Relaxed surfaces of In3GaAl2Zn6S15 (P31m)

Miller indices refer to the conventional cell with roughly a = 6.7 Å, c = 14.1 Å. A slab's termination, or an adsorbate's site, needn't be the most stable one. Unless it was free, the lattice is the bulk crystal's, which may come from another functional.

A (0001) slab (2 Al, 1 Ga, 3 In, 15 S and 6 Zn atoms), relaxed in r2SCAN+rVV10 with the first 6 atoms held:
27
Lattice="6.6273 0 0 -3.3136 5.7394 0 0 0 26.2527" pbc="T T F"
S 2.22 0 13.123
S -1.11 1.922 13.123
S 2.204 3.817 13.123
Zn 4.411 0 13.907
Zn 1.108 1.92 13.907
Zn -2.205 3.82 13.907
S 2.419 0 6.915
S -1.209 2.095 6.915
S 2.104 3.645 6.915
Ga 0 0 7.571
Al 3.314 1.913 7.768
Al 0 3.826 7.768
S 0 0 9.965
S 3.314 1.913 10.019
S 0 3.826 10.019
Zn 2.175 0 10.879
Zn -1.087 1.883 10.879
Zn 2.226 3.856 10.879
S 4.419 0 16.153
S 1.104 1.913 16.153
S -2.209 3.827 16.153
In 2.21 0 17.707
In -1.105 1.914 17.707
In 2.208 3.825 17.707
S 0 0 19.018
S 3.314 1.913 19.02
S 0 3.826 19.02
